Relaxed structures from a DFT study of these cases:
- an O vacancy with added NH near the interface of amorphous SiO2 on amorphous InGaZnO4 (model 2)
- an O vacancy near the interface of amorphous SiO2 on amorphous InGaZnO4 (model 2)

They can include metastable forms and reference structures, such as a clean host or a free molecule. Learned potentials proposed many of the starting structures, and made any amorphous part.

A periodic cell (Ga20HIn20NO149Si35Zn20, charge +1, net moment 1 μB), relaxed in r2SCAN:
246
Lattice="11 0 0 0 11 0 0 0 26.7144" pbc="T T T"
In 8.38 5.756 0.065
In 10.989 9.05 0.079
Zn 9.017 1.185 0.246
O 6.983 1.446 0.169
O 3.531 9.062 0.152
O 7.244 3.938 0.538
Zn 10.742 3.532 0.603
O 6.707 6.892 0.732
Zn 5.883 0.139 0.924
O 6.806 9.469 0.909
O 9.728 10.577 1.038
Ga 2.555 10.521 1.106
Zn 2.666 7.566 1.228
O 9.744 7.86 1.33
Zn 2.384 2.557 1.706
O 3.962 6.246 1.677
O 4.239 0.063 1.786
O 9.563 2.434 1.807
O 1.446 9.188 1.817
O 1.043 4.077 2.002
O 9.079 5.344 2.08
O 1.645 0.859 2.169
Zn 10.71 6.574 2.338
In 8.484 9.257 2.291
Zn 10.599 0.758 2.433
In 7.904 3.456 2.591
In 5.728 6.665 2.577
O 1.495 6.839 2.934
O 3.528 3.323 2.989
In 2.839 5.247 3.166
O 6.628 2.04 3.419
O 7.474 7.664 3.448
Ga 4.586 10.278 3.449
O 6.763 5.089 3.64
Ga 1.627 8.594 3.63
O 8.946 10.867 3.59
O 3.538 8.783 3.702
In 0.056 3.61 3.761
Ga 8.5 6.004 3.826
O 6.388 10.209 3.758
Zn 4.834 2.423 4.023
Zn 1.941 0.843 4.245
O 0.182 1.647 4.264
O 9.16 4.072 4.405
O 4.449 6.269 4.393
O 10.079 6.765 4.392
O 3.878 0.64 4.483
Ga 7.352 0.696 4.478
O 0.888 10.024 4.607
Zn 10.109 0.112 5.143
O 1.551 4.63 5.061
Zn 6.903 8.699 5.109
Ga 5.737 5.177 5.33
Ga 3.735 7.735 5.423
O 1.806 7.798 5.528
O 4.578 3.657 5.631
O 8.681 1.351 5.716
O 5.03 9.044 5.96
Ga 2.764 3.614 6.121
In 0.242 6.301 6.073
O 6.684 6.787 6.094
O 8.297 9.592 6.142
O 6.21 0.976 6.217
O 2.397 1.791 6.304
O 7.051 4.259 6.39
Ga 1.094 9.471 6.44
In 4.303 0.088 6.494
In 9.084 3.317 6.459
O 10.978 10.974 6.904
O 9.53 5.358 7.041
O 4.065 6.651 6.97
Zn 6.142 2.73 7.206
Zn 7.872 0.396 7.335
Ga 7.755 5.853 7.296
O 2.679 9.903 7.259
Ga 0.894 1.472 7.406
O 10.951 3.052 7.431
O 10.861 8.349 7.446
Zn 5.608 7.781 7.467
Ga 9.033 8.844 7.617
O 2.76 4.095 7.917
O 1.185 6.143 8.012
O 7.989 2.302 8.14
Ga 3.044 6.001 8.302
O 8.233 7.405 8.43
O 4.441 0.619 8.569
Zn 3.324 2.434 8.848
Zn 0.674 4.342 8.751
O 8.329 10.12 8.83
O 5.394 3.054 8.954
O 7.083 5.311 8.999
O 1.657 1.339 9.088
Ga 0.69 7.779 9.114
O 5.409 8.72 9.052
In 3.556 9.722 9.155
O 2.575 7.774 9.514
O 4.148 5.761 9.791
Ga 8.528 2.64 9.871
Ga 5.613 4.629 9.901
Ga 8.621 6.025 9.863
O 10.457 6.641 9.955
O 9.915 1.452 10.094
Zn 9.753 10.544 10.116
O 0.286 9.332 10.205
In 7.011 8.893 10.323
In 5.253 1.308 10.439
Ga 0.63 1.998 10.486
O 9.059 4.298 10.532
N 0.944 3.852 10.666
O 3.759 2.743 10.786
H 10.749 6.526 10.928
O 3.434 10.627 11.028
O 7.255 2.021 11.11
Ga 3.719 7.079 11.118
O 8.001 7.133 11.23
O 6.01 10.555 11.327
Ga 2.611 3.957 11.549
O 8.633 9.755 11.622
O 5.932 4.737 11.711
In 1.533 10.087 11.716
O 5.343 7.839 11.845
Zn 10.509 4.484 11.912
O 0.819 1.048 12.064
O 2.977 5.705 12.221
O 2.737 8.291 12.243
O 10.816 6.407 12.417
In 9.564 8.087 12.486
In 7.474 0.343 12.566
Zn 6.959 3.373 12.607
In 4.391 9.655 12.723
In 6.707 6.367 12.772
Zn 1.484 7.032 13.116
O 2.579 3.397 13.327
O 0.321 9.012 13.346
O 6.143 1.908 13.534
O 8.043 4.696 13.579
O 10.348 3.496 13.667
In 0.96 2.082 13.836
O 2.42 10.5 13.778
O 8.939 0.72 13.873
O 8.161 7.476 13.944
O 5.648 10.518 14.137
In 3.458 5.035 14.217
O 5.269 6.204 14.388
Si 1.14 9.862 14.505
Si 9.15 4.092 14.625
Si 5.592 1.022 14.78
O 0.143 0.064 14.993
O 2.135 6.498 15.012
O 4.115 1.492 15.246
Si 9.502 10.975 15.157
O 8.962 9.462 15.286
Si 8.131 8.096 15.446
O 8.346 3.003 15.506
O 4 8.208 15.584
O 1.625 2.497 15.679
O 9.8 5.098 15.743
Si 5.275 7.213 15.693
O 6.554 8.163 15.812
O 1.439 8.923 15.773
Si 2.496 7.737 16.028
O 6.575 1.156 16.072
Si 3.134 2.408 16.131
O 3.872 3.969 16.13
O 9.15 0.72 16.534
Si 7.975 1.827 16.542
O 8.81 7.274 16.635
O 5.087 6.197 16.938
Si 9.365 5.843 17.126
Si 4.646 4.719 17.415
O 2.527 7.459 17.604
O 3.123 1.956 17.663
O 5.911 3.859 17.847
O 8.22 5.029 17.919
O 7.957 2.38 18.053
O 10.543 6.141 18.188
O 0.722 0.778 18.408
Si 7.38 3.801 18.539
O 3.63 4.806 18.64
Si 1.991 1.763 18.795
Si 2.564 7.897 19.169
O 1.377 3.178 19.273
O 9.844 9.767 19.27
O 2.977 9.437 19.416
Si 10.841 0.039 19.57
Si 10.849 6.537 19.74
O 1.121 7.523 19.768
O 2.879 1.061 19.957
O 3.642 7.028 19.98
O 7.349 3.85 20.144
Si 3.794 5.439 20.135
O 9.927 1.128 20.372
O 0.125 5.143 20.538
O 9.684 7.418 20.46
Si 2.554 10.577 20.504
Si 9.284 8.982 20.625
O 0.957 10.479 20.616
Si 1.257 3.983 20.673
O 5.256 5.241 20.716
O 2.658 4.728 21.027
O 7.694 9.043 20.99
Si 6.483 4.453 21.377
Si 9.395 0.585 21.814
O 0.996 2.857 21.803
O 7.773 0.536 21.918
O 9.823 9.972 21.854
O 3.195 10.447 21.954
O 7.347 5.484 22.238
Si 7.239 10.011 22.242
O 5.855 3.262 22.265
O 5.649 9.877 22.335
O 10.042 1.513 22.963
Si 4.385 10.607 23.011
Si 0.464 2.262 23.197
O 4.837 1.112 23.37
O 9.619 4.979 23.399
O 8.834 7.4 23.38
Si 8.261 5.877 23.509
Si 5.288 2.632 23.617
O 7.836 9.723 23.733
O 1.387 1.215 24.046
O 3.941 3.376 24.195
O 0.477 3.481 24.246
O 0.937 6.015 24.285
Si 8.876 8.664 24.393
O 3.874 9.92 24.374
Si 10.778 4.899 24.496
O 6.441 2.801 24.76
O 3.218 7.352 24.822
O 7.539 5.621 24.904
O 10.303 9.195 24.861
Si 2.048 6.384 25.402
Si 4.002 8.668 25.374
O 5.588 8.34 25.455
Si 1.204 1.271 25.668
Si 3.457 3.536 25.725
O 8.173 8.157 25.8
O 2.739 4.966 25.932
O 10.229 4.92 26.047
O 10.785 1.836 26.214
O 2.38 2.366 26.269
O 1.523 10.813 26.285
Si 6.359 2.902 26.378
Si 6.746 8.242 26.546
O 1.292 7.162 26.604
O 4.755 3.187 26.683

A periodic cell (Ga20HIn20NO149Si35Zn20, charge +2), relaxed in r2SCAN:
246
Lattice="11 0 0 0 11 0 0 0 26.7144" pbc="T T T"
In 0.004 9.011 0.029
In 8.415 5.784 0.082
Zn 9.033 1.152 0.226
O 7.002 1.454 0.173
O 3.542 9.023 0.15
Zn 10.755 3.502 0.614
O 7.256 3.954 0.567
O 6.717 6.894 0.744
Zn 5.888 0.145 0.914
O 6.803 9.467 0.896
O 9.749 10.525 0.968
Ga 2.562 10.481 1.075
Zn 2.692 7.529 1.231
O 9.756 7.785 1.277
Zn 2.399 2.534 1.7
O 3.981 6.208 1.714
O 4.238 0.041 1.778
O 9.587 2.395 1.83
O 1.466 9.15 1.818
O 1.059 4.058 2.018
O 1.628 0.829 2.12
O 9.098 5.327 2.107
In 8.512 9.209 2.229
Zn 10.746 6.538 2.32
Zn 10.588 0.693 2.408
In 7.935 3.449 2.589
In 5.758 6.622 2.592
O 1.511 6.801 2.969
O 3.503 3.268 3.05
In 2.865 5.214 3.197
O 6.642 2.027 3.395
Ga 4.595 10.262 3.443
O 7.491 7.638 3.454
O 8.991 10.786 3.527
Ga 1.666 8.563 3.625
O 6.806 5.068 3.704
O 3.574 8.747 3.715
In 0.105 3.554 3.782
Ga 8.537 5.998 3.841
O 6.393 10.196 3.756
Zn 4.861 2.395 4.046
Zn 1.97 0.755 4.127
O 0.264 1.608 4.317
Ga 7.428 0.659 4.37
O 9.212 4.065 4.418
O 4.499 6.244 4.435
O 10.099 6.762 4.439
O 3.871 0.615 4.484
O 0.953 9.979 4.622
Zn 10.147 0.084 5.13
O 1.595 4.607 5.114
Zn 6.897 8.68 5.075
Ga 5.79 5.167 5.39
Ga 3.771 7.703 5.441
O 8.665 1.311 5.627
O 1.852 7.759 5.567
O 4.629 3.645 5.669
O 5.057 9.01 5.979
In 0.3 6.296 6.083
O 8.316 9.5 6.11
Ga 2.827 3.6 6.155
O 6.759 6.74 6.219
O 6.184 0.933 6.266
In 9.088 3.239 6.388
In 4.286 0.105 6.517
O 2.552 1.777 6.473
O 7.08 4.231 6.495
Ga 1.135 9.436 6.451
O 4.114 6.613 7.017
O 0.012 10.915 6.953
Zn 7.883 0.316 7.227
Zn 6.159 2.645 7.248
O 9.636 5.317 7.154
O 10.982 2.986 7.276
O 2.714 9.863 7.299
Ga 0.939 1.427 7.358
Ga 7.842 5.756 7.385
Zn 5.627 7.799 7.477
O 10.9 8.299 7.478
Ga 9.067 8.728 7.545
O 2.737 4.1 7.972
O 8.102 2.214 8.062
O 1.254 6.191 8.111
Ga 3.125 5.966 8.368
Zn 0.66 4.329 8.509
O 8.265 7.342 8.534
O 4.422 0.629 8.646
O 8.465 10.062 8.745
Zn 3.318 2.389 8.852
O 5.42 3.023 9.01
O 1.517 1.445 9.132
O 5.462 8.676 9.118
O 7.485 4.996 9.216
Ga 0.823 7.795 9.175
In 3.601 9.741 9.189
O 2.752 7.727 9.601
Ga 8.524 2.728 9.716
Zn 10.118 10.388 9.701
Ga 5.801 4.583 9.855
O 4.292 5.686 9.851
Ga 8.967 6.07 9.894
O 0.804 9.56 10.01
In 7.204 8.798 10.223
O 9.683 1.278 10.288
O 9.644 4.199 10.273
O 10.558 6.988 10.256
N 0.138 3.94 10.425
Ga 0.415 2.032 10.455
In 5.237 1.329 10.599
O 3.556 2.652 10.831
O 7.314 2.266 11.06
Ga 3.859 7.196 11.108
O 3.706 10.723 11.105
O 8.06 6.903 11.306
O 6.4 10.592 11.259
O 8.992 9.541 11.351
H 0.111 6.534 11.471
Ga 3.669 4.162 11.746
In 8.25 0.462 11.809
O 5.671 4.572 11.793
O 5.532 7.81 11.823
In 1.747 10.303 11.783
O 0.785 1.17 12.009
Zn 0.47 4.442 12.332
O 3.166 5.892 12.274
O 2.958 8.531 12.313
O 0.17 6.39 12.517
In 9.613 7.939 12.493
In 4.84 9.687 12.604
Zn 6.886 3.196 12.777
In 6.688 6.222 12.825
O 5.527 1.939 13.1
O 2.331 3.73 13.127
Zn 1.685 7.42 13.222
O 0.341 9.038 13.345
O 7.983 4.495 13.633
O 10.449 3.457 13.674
O 8.488 0.633 13.783
In 1.129 1.976 13.883
O 8.232 7.218 13.939
O 2.044 10.92 13.902
O 5.313 10.612 14.313
In 3.196 5.179 14.394
O 5.142 6.223 14.396
Si 5.291 1.2 14.535
Si 9.236 4.022 14.621
Si 0.885 10.022 14.569
O 10.762 0.128 14.998
Si 9.128 10.9 15.041
O 3.843 1.739 15.087
O 1.986 6.712 15.094
O 8.957 9.294 15.058
Si 8.096 7.974 15.377
O 1.561 2.905 15.626
O 8.666 2.859 15.569
O 6.512 8.197 15.603
O 3.936 8.312 15.579
O 6.314 1.716 15.7
O 9.79 5.155 15.672
Si 5.194 7.295 15.652
O 1.382 9.144 15.821
Si 2.434 7.952 16.102
Si 3.03 2.612 16.152
O 3.82 4.134 16.191
O 8.514 0.423 16.423
Si 7.751 1.846 16.427
O 8.65 7.211 16.663
O 5.04 6.363 16.964
Si 9.369 5.823 17.109
Si 4.626 4.887 17.464
O 3.012 2.001 17.612
O 2.5 7.631 17.656
O 5.905 4.043 17.836
O 8.349 4.886 17.924
O 7.716 2.312 17.967
O 10.548 6.223 18.138
O 0.66 0.839 18.418
Si 7.348 3.778 18.528
O 3.602 4.909 18.677
Si 1.932 1.82 18.801
O 1.344 3.244 19.271
Si 2.542 7.975 19.252
O 9.844 9.804 19.267
O 2.958 9.507 19.511
Si 10.8 0.094 19.597
Si 10.817 6.581 19.718
O 1.094 7.561 19.805
O 2.862 1.136 19.932
O 3.623 7.089 20.04
O 7.295 3.821 20.128
Si 3.761 5.495 20.198
O 9.855 1.166 20.38
O 9.633 7.45 20.414
O 0.069 5.181 20.509
Si 9.247 9.015 20.606
Si 2.53 10.681 20.554
Si 1.206 4.032 20.684
O 0.932 10.595 20.656
O 5.219 5.242 20.766
O 7.658 9.079 20.965
O 2.6 4.784 21.053
Si 6.454 4.423 21.387
Si 9.352 0.605 21.83
O 0.945 2.891 21.798
O 9.791 9.994 21.84
O 7.733 0.552 21.948
O 3.176 10.605 22
Si 7.203 10.018 22.241
O 5.836 3.217 22.261
O 7.342 5.425 22.253
O 5.611 9.88 22.325
O 10.023 1.519 22.976
Si 4.383 10.626 23.05
Si 0.448 2.267 23.2
O 9.621 4.97 23.416
O 8.794 7.382 23.352
O 4.901 1.086 23.492
Si 8.253 5.853 23.519
Si 5.314 2.628 23.652
O 7.814 9.706 23.72
O 1.382 1.214 24.032
O 3.956 3.368 24.207
O 0.478 3.471 24.263
O 0.938 6 24.296
Si 8.859 8.643 24.369
O 3.846 9.88 24.368
Si 10.777 4.886 24.514
O 6.473 2.852 24.777
O 3.228 7.311 24.822
O 10.302 9.149 24.815
O 7.553 5.617 24.928
Si 2.056 6.353 25.408
O 5.589 8.316 25.441
Si 4.003 8.633 25.366
Si 1.215 1.249 25.657
Si 3.47 3.515 25.736
O 8.17 8.156 25.791
O 2.739 4.938 25.951
O 10.24 4.902 26.07
O 10.803 1.816 26.221
O 2.399 2.334 26.271
O 1.537 10.78 26.252
Si 6.38 2.919 26.396
Si 6.742 8.234 26.537
O 1.31 7.135 26.615
O 4.768 3.176 26.699

A periodic cell (Ga20HIn20NO149Si35Zn20), relaxed in r2SCAN:
246
Lattice="11 0 0 0 11 0 0 0 26.7144" pbc="T T T"
In 10.994 9.056 0.044
In 8.402 5.81 0.074
Zn 9.025 1.178 0.242
O 6.992 1.467 0.163
O 3.522 9.073 0.153
O 7.245 3.97 0.518
Zn 10.731 3.531 0.591
O 6.704 6.928 0.721
O 6.803 9.506 0.891
Zn 5.901 0.191 0.993
O 9.747 10.562 0.99
Ga 2.541 10.535 1.111
Zn 2.659 7.583 1.237
O 9.724 7.821 1.245
Zn 2.369 2.541 1.723
O 3.955 6.256 1.654
O 4.224 0.085 1.789
O 9.553 2.434 1.796
O 1.433 9.189 1.809
O 1.036 4.079 1.982
O 9.082 5.344 2.062
O 1.62 0.855 2.168
In 8.496 9.241 2.248
Zn 10.719 6.585 2.298
Zn 10.562 0.723 2.455
In 7.881 3.459 2.563
In 5.713 6.684 2.566
O 3.57 3.342 2.915
O 1.489 6.847 2.944
In 2.842 5.243 3.146
O 6.598 2.021 3.35
O 7.464 7.671 3.42
Ga 4.558 10.303 3.46
O 8.928 10.823 3.539
O 6.748 5.092 3.616
Ga 1.638 8.625 3.632
In 0.029 3.592 3.724
O 3.548 8.784 3.673
O 6.357 10.219 3.749
Ga 8.482 6.008 3.796
Zn 4.814 2.418 4.017
O 0.136 1.644 4.248
Zn 1.895 0.85 4.298
O 10.054 6.819 4.32
Ga 7.351 0.693 4.423
O 9.138 4.097 4.366
O 4.443 6.282 4.374
O 3.843 0.654 4.499
O 0.894 10.035 4.623
O 1.546 4.623 5.012
Zn 6.912 8.717 5.088
Zn 10.061 0.096 5.16
Ga 5.724 5.18 5.317
Ga 3.746 7.742 5.422
O 1.826 7.837 5.496
O 8.614 1.364 5.644
O 4.551 3.676 5.575
In 0.318 6.351 5.887
O 5.038 9.044 5.951
Ga 2.758 3.631 6.133
O 6.701 6.78 6.057
O 8.305 9.605 6.13
O 6.159 0.991 6.222
O 2.312 1.827 6.28
In 8.99 3.265 6.383
O 7.027 4.263 6.395
In 4.296 0.085 6.513
Ga 1.062 9.509 6.478
O 10.967 0.013 6.932
O 9.544 5.362 6.919
O 4.076 6.652 6.964
Zn 6.14 2.719 7.24
Zn 7.841 0.4 7.304
Ga 7.765 5.868 7.291
O 2.679 9.88 7.253
Ga 0.845 1.534 7.434
Zn 5.632 7.772 7.444
O 10.828 3.072 7.45
O 10.847 8.386 7.498
Ga 9.011 8.849 7.623
O 1.223 6.166 7.806
O 2.827 4.093 7.91
O 8.02 2.264 8.147
Zn 10.902 4.769 8.338
Ga 3.036 5.96 8.281
O 8.196 7.403 8.398
O 4.411 0.575 8.589
O 8.279 10.109 8.834
Zn 3.303 2.47 8.903
O 5.385 3.052 8.972
O 7.156 5.245 8.989
O 1.634 1.38 9.094
Ga 0.581 7.605 9.147
O 5.377 8.661 9.05
In 3.532 9.649 9.142
O 2.477 7.688 9.537
O 10.486 6.182 9.686
O 4.176 5.762 9.778
Ga 8.547 2.549 9.878
Ga 5.645 4.628 9.884
Ga 8.65 5.924 9.914
O 9.947 1.371 10.117
H 1.039 4.354 10.192
Zn 9.67 10.485 10.16
In 6.959 8.86 10.336
In 5.32 1.319 10.365
O 0.025 9.019 10.432
Ga 0.644 1.939 10.536
O 9.039 4.175 10.626
O 3.741 2.58 10.869
N 1.004 3.742 11.005
O 3.297 10.477 11.007
O 7.278 1.944 11.133
Ga 3.709 7.012 11.144
O 8.029 7.094 11.195
O 5.915 10.54 11.32
O 8.533 9.72 11.642
Ga 2.762 3.8 11.743
O 5.988 4.723 11.697
In 1.449 9.961 11.737
O 5.346 7.812 11.845
Zn 10.464 4.573 11.995
O 0.845 0.988 12.109
O 3.06 5.6 12.27
In 9.646 8.05 12.342
O 2.721 8.18 12.3
In 7.397 0.274 12.612
Zn 7.02 3.348 12.586
O 10.776 6.359 12.629
In 4.341 9.636 12.709
In 6.749 6.361 12.777
Zn 1.466 6.949 13.162
O 0.31 9.015 13.39
O 2.672 3.326 13.516
O 6.166 1.931 13.585
O 8.075 4.682 13.608
O 10.341 3.409 13.716
O 2.451 10.446 13.801
O 8.908 0.633 13.893
In 0.964 2.041 13.893
O 8.181 7.537 13.885
O 5.645 10.523 14.108
In 3.512 5.047 14.289
O 5.316 6.21 14.407
Si 1.159 9.843 14.532
Si 9.162 4.041 14.657
Si 5.602 1.013 14.796
O 0.164 0.056 15.012
O 2.172 6.477 15.078
Si 9.519 10.939 15.179
O 4.129 1.458 15.296
Si 8.166 8.072 15.413
O 9.03 9.423 15.396
O 8.301 2.989 15.537
O 4.032 8.207 15.614
Si 5.316 7.221 15.707
O 1.621 2.427 15.76
O 9.851 5.005 15.79
O 6.591 8.174 15.808
O 1.46 8.912 15.809
O 6.585 1.091 16.097
Si 2.53 7.737 16.061
Si 3.148 2.391 16.158
O 3.897 3.953 16.168
O 9.18 0.723 16.545
Si 7.973 1.791 16.559
O 8.786 7.175 16.585
O 5.123 6.191 16.948
Si 9.39 5.793 17.131
Si 4.67 4.721 17.439
O 2.571 7.471 17.64
O 3.168 1.968 17.704
O 5.928 3.863 17.889
O 8.277 4.978 17.969
O 7.941 2.333 18.079
O 10.56 6.165 18.185
O 0.741 0.788 18.41
Si 7.401 3.767 18.566
O 3.641 4.834 18.652
Si 2.006 1.779 18.802
Si 2.581 7.912 19.199
O 1.383 3.195 19.269
O 9.848 9.781 19.258
O 2.995 9.453 19.444
Si 10.847 0.05 19.561
Si 10.858 6.556 19.737
O 1.128 7.546 19.78
O 2.87 1.082 19.987
O 3.643 7.041 20.03
O 7.365 3.819 20.172
Si 3.804 5.449 20.151
O 9.933 1.143 20.357
O 0.139 5.163 20.538
O 9.687 7.435 20.452
Si 2.549 10.594 20.521
Si 9.281 8.998 20.61
O 0.952 10.482 20.615
Si 1.264 3.996 20.672
O 5.274 5.244 20.711
O 2.671 4.726 21.038
O 7.688 9.061 20.967
Si 6.487 4.443 21.384
Si 9.389 0.602 21.796
O 0.989 2.865 21.794
O 9.814 9.99 21.839
O 7.766 0.556 21.886
O 3.18 10.465 21.973
Si 7.231 10.032 22.219
O 5.836 3.258 22.26
O 7.342 5.474 22.251
O 5.641 9.895 22.318
O 10.032 1.528 22.948
Si 4.383 10.616 23.018
Si 0.458 2.272 23.189
O 4.843 1.115 23.385
O 9.629 5.012 23.39
O 8.804 7.424 23.352
Si 8.262 5.894 23.51
Si 5.284 2.639 23.623
O 7.835 9.756 23.707
O 1.379 1.222 24.033
O 3.936 3.381 24.193
O 0.472 3.494 24.231
O 0.949 6.023 24.278
Si 8.866 8.686 24.369
O 3.865 9.926 24.373
Si 10.782 4.914 24.492
O 6.448 2.821 24.75
O 3.22 7.359 24.821
O 10.306 9.19 24.82
O 7.558 5.646 24.912
Si 2.054 6.388 25.403
O 5.58 8.357 25.442
Si 3.995 8.678 25.379
Si 1.203 1.276 25.659
Si 3.456 3.537 25.727
O 8.156 8.2 25.773
O 2.741 4.97 25.929
O 10.235 4.931 26.038
O 10.783 1.845 26.192
O 2.38 2.367 26.256
O 1.527 10.817 26.268
Si 6.368 2.922 26.371
Si 6.737 8.277 26.535
O 1.294 7.167 26.599
O 4.761 3.191 26.67

A periodic cell (Ga20HIn20NO149Si35Zn20), relaxed in r2SCAN:
246
Lattice="11 0 0 0 11 0 0 0 26.7144" pbc="T T T"
In 8.405 5.795 0.102
O 3.516 9.034 0.146
In 10.984 9.028 0.058
Zn 9.026 1.157 0.238
O 6.989 1.455 0.153
O 7.247 3.958 0.548
Zn 10.725 3.513 0.623
O 6.698 6.911 0.733
O 6.792 9.489 0.898
Zn 5.897 0.182 0.983
O 9.739 10.539 0.995
Ga 2.541 10.501 1.094
Zn 2.653 7.542 1.233
O 9.717 7.799 1.279
Zn 2.36 2.533 1.724
O 3.948 6.221 1.681
O 4.226 0.035 1.781
O 9.54 2.401 1.797
O 1.432 9.161 1.804
O 1.022 4.049 2.025
O 1.622 0.832 2.142
O 9.079 5.322 2.096
In 8.479 9.23 2.264
Zn 10.56 0.715 2.448
Zn 10.692 6.56 2.356
In 7.893 3.43 2.594
In 5.711 6.649 2.579
O 1.48 6.817 2.929
O 3.546 3.313 2.953
In 2.827 5.222 3.182
O 6.597 1.995 3.366
O 7.461 7.638 3.436
Ga 4.563 10.245 3.449
O 8.93 10.817 3.548
O 6.745 5.062 3.632
Ga 1.623 8.57 3.63
O 3.531 8.738 3.689
O 6.363 10.187 3.747
In 0.054 3.587 3.806
Ga 8.482 5.979 3.834
Zn 4.81 2.383 4.023
Zn 1.917 0.787 4.227
O 0.176 1.614 4.25
Ga 7.352 0.67 4.445
O 9.143 4.066 4.405
O 4.429 6.244 4.404
O 10.054 6.754 4.408
O 3.849 0.609 4.469
O 0.912 9.992 4.608
O 1.549 4.615 5.068
Zn 6.883 8.687 5.093
Zn 10.073 0.1 5.153
Ga 5.72 5.141 5.318
Ga 3.71 7.702 5.441
O 1.786 7.757 5.532
O 4.553 3.637 5.612
O 8.627 1.364 5.662
O 5.011 9.009 5.952
Ga 2.753 3.595 6.14
In 0.206 6.323 6.11
O 6.662 6.755 6.074
O 8.281 9.58 6.109
O 6.16 0.953 6.209
O 2.42 1.763 6.318
In 9.041 3.27 6.448
O 7.026 4.238 6.39
In 4.271 0.068 6.495
Ga 1.069 9.44 6.452
O 10.972 10.935 6.917
O 4.01 6.637 7.007
O 9.52 5.32 7.079
Zn 6.14 2.687 7.201
Zn 7.854 0.403 7.295
O 10.955 3.001 7.306
Ga 7.746 5.836 7.277
O 2.67 9.845 7.257
Ga 0.903 1.425 7.394
O 10.83 8.305 7.441
Zn 5.593 7.748 7.451
Ga 9.023 8.842 7.585
O 2.709 4.108 7.927
O 1.092 6.138 8.089
O 8.025 2.284 8.152
Ga 2.98 6.011 8.357
O 8.174 7.417 8.393
O 4.445 0.526 8.572
Zn 0.581 4.289 8.611
O 8.337 10.128 8.794
Zn 3.324 2.45 8.878
O 5.332 3.027 8.928
O 7.117 5.283 8.984
O 1.681 1.362 9.069
O 5.382 8.629 9.066
Ga 0.594 7.735 9.221
In 3.529 9.634 9.151
O 2.538 7.674 9.571
Ga 5.641 4.622 9.78
O 4.145 5.699 9.815
Ga 8.666 6.04 9.848
Ga 8.59 2.627 9.86
O 9.989 1.464 10.118
O 0.41 9.465 10.082
Zn 9.789 10.555 10.057
O 10.281 6.936 10.235
In 7.047 8.852 10.24
In 5.336 1.231 10.348
Ga 0.712 2.027 10.492
N 0.841 3.908 10.537
O 9.045 4.306 10.535
H 1.79 4.214 10.73
O 3.706 2.457 10.88
O 3.445 10.482 11.034
O 7.307 1.966 11.089
Ga 3.651 7.015 11.175
O 7.805 7.023 11.194
O 6.037 10.478 11.286
O 8.685 9.66 11.533
O 5.725 4.514 11.725
In 1.53 10.084 11.722
Zn 10.589 4.711 11.813
O 5.258 7.769 11.918
Ga 3.873 3.852 11.972
O 0.941 1.107 12.067
In 9.605 7.886 12.23
O 3.131 5.566 12.289
O 2.658 8.192 12.307
In 7.487 0.226 12.532
Zn 7.113 3.294 12.581
In 4.38 9.595 12.738
In 6.645 6.341 12.808
O 10.737 6.29 12.89
Zn 1.35 7.14 13.255
O 0.309 9.053 13.343
O 6.105 1.925 13.482
O 3.038 3.327 13.536
O 8.065 4.708 13.51
O 10.409 3.506 13.611
O 8.916 0.731 13.817
In 1.103 2.21 13.762
O 8.125 7.551 13.847
O 2.467 10.488 13.765
O 5.679 10.524 14.101
In 3.353 5.173 14.401
O 5.272 6.209 14.464
Si 1.15 9.91 14.483
Si 9.22 4.122 14.552
Si 5.617 1.033 14.746
O 0.165 0.13 14.932
Si 9.528 0.013 15.099
O 2.072 6.59 15.159
O 4.158 1.454 15.315
O 8.976 9.511 15.284
O 8.361 3.051 15.423
Si 8.164 8.128 15.358
O 1.667 2.585 15.642
O 4.028 8.246 15.62
O 9.85 5.082 15.726
Si 5.309 7.251 15.74
O 6.599 8.183 15.82
O 1.469 9.037 15.804
O 6.629 1.185 16.017
Si 3.176 2.441 16.114
Si 2.515 7.855 16.105
O 3.909 4.001 16.194
O 9.203 0.791 16.471
Si 8.019 1.883 16.474
O 8.864 7.281 16.528
O 5.094 6.253 17.002
Si 9.404 5.87 17.075
Si 4.666 4.765 17.467
O 3.097 1.979 17.646
O 2.567 7.584 17.677
O 5.932 3.91 17.895
O 8.252 5.085 17.902
O 7.996 2.443 17.991
O 10.567 6.192 18.158
O 0.712 0.807 18.411
Si 7.425 3.848 18.524
O 3.63 4.849 18.675
Si 1.979 1.8 18.783
O 1.362 3.215 19.262
Si 2.576 7.946 19.255
O 9.855 9.788 19.263
O 2.999 9.477 19.527
Si 10.831 0.073 19.572
Si 10.846 6.566 19.721
O 1.119 7.554 19.805
O 2.87 1.118 19.955
O 7.39 3.884 20.135
O 3.637 7.048 20.06
Si 3.788 5.454 20.18
O 9.893 1.15 20.361
O 9.667 7.438 20.431
O 0.112 5.169 20.519
Si 9.271 9.001 20.606
O 0.946 10.546 20.64
Si 2.544 10.656 20.552
Si 1.236 4.004 20.671
O 5.252 5.225 20.744
O 7.678 9.062 20.962
O 2.639 4.737 21.051
Si 6.5 4.441 21.377
Si 9.37 0.599 21.805
O 0.959 2.869 21.789
O 9.804 9.988 21.839
O 7.748 0.547 21.903
O 3.177 10.578 22.006
O 5.884 3.225 22.246
Si 7.216 10.02 22.223
O 7.334 5.469 22.267
O 5.623 9.884 22.31
O 10.019 1.521 22.956
Si 4.395 10.63 23.041
Si 0.446 2.265 23.191
O 4.913 1.101 23.446
O 9.614 4.988 23.41
O 8.807 7.409 23.364
Si 8.256 5.883 23.529
Si 5.33 2.64 23.629
O 7.821 9.732 23.708
O 1.373 1.214 24.027
O 3.968 3.375 24.181
O 0.467 3.48 24.238
O 0.936 6.005 24.276
Si 8.859 8.672 24.379
O 3.867 9.908 24.374
Si 10.773 4.896 24.508
O 6.484 2.856 24.758
O 3.216 7.341 24.8
O 10.297 9.182 24.832
O 7.558 5.645 24.936
Si 2.052 6.371 25.39
O 5.579 8.331 25.443
Si 3.994 8.653 25.372
Si 1.208 1.263 25.656
Si 3.468 3.523 25.713
O 8.155 8.191 25.788
O 2.748 4.955 25.911
O 10.233 4.911 26.058
O 10.792 1.831 26.205
O 2.391 2.354 26.244
O 1.533 10.8 26.255
Si 6.379 2.921 26.38
Si 6.731 8.258 26.543
O 1.294 7.147 26.588
O 4.768 3.181 26.666
